Relaxed surfaces of Ge2As2S7 (P-1)

Miller indices refer to the conventional cell with roughly a = 6.8 Å, b = 9.4 Å, c = 10.9 Å, alpha = 86.4°, beta = 80.1°, gamma = 68.9°. A slab's termination, or an adsorbate's site, needn't be the most stable one. Unless it was free, the lattice is the bulk crystal's, which may come from another functional.

A (001) slab (4 As, 4 Ge and 14 S atoms), relaxed in r2SCAN:
22
Lattice="6.8103 0 0 -3.4057 8.8195 0 0 0 23.1246" pbc="T T F"
S 1.755 6.289 6.945
S -1.662 6.216 6.956
Ge 0.053 5.934 8.355
Ge 3.449 6.557 8.373
As 2.338 3.467 8.747
As 2.333 0.197 8.763
S 0.14 3.906 9.236
S -3.245 8.555 9.317
S 3.353 5.057 10.014
S 0.004 7.436 9.999
S 2.584 1.84 10.294
S -0.65 5.279 12.83
S 5.392 2.062 13.111
S -1.475 8.503 13.126
S 1.774 7.384 13.807
S 1.795 3.213 13.889
As -0.403 3.652 14.378
As -0.399 6.922 14.362
Ge 5.296 0.562 14.752
Ge 1.882 1.185 14.77
S 0.18 0.83 16.18
S 3.597 0.903 16.169

A (001) slab (4 As, 4 Ge and 14 S atoms), relaxed in r2SCAN:
22
Lattice="6.8103 0 0 -3.4057 8.8195 0 0 0 21.7126" pbc="T T F"
S 3.471 6.141 6.946
S 6.125 0.566 7.2
S 2.735 2.906 7.205
S -0.874 8.22 7.927
S -0.87 4.081 7.965
As 3.741 4.501 8.48
As 3.748 7.794 8.463
Ge 2.652 1.407 8.844
Ge -0.765 2.059 8.846
S 4.353 1.684 10.266
S 0.947 1.767 10.255
S 1.722 6.286 11.447
S -1.682 6.202 11.458
Ge 0.03 5.91 12.867
Ge 3.423 6.562 12.869
As 2.327 0.175 13.249
As 2.334 3.469 13.233
S 0.135 3.888 13.748
S -3.267 8.569 13.785
S 3.34 5.063 14.508
S -0.05 7.403 14.512
S 2.604 1.828 14.767
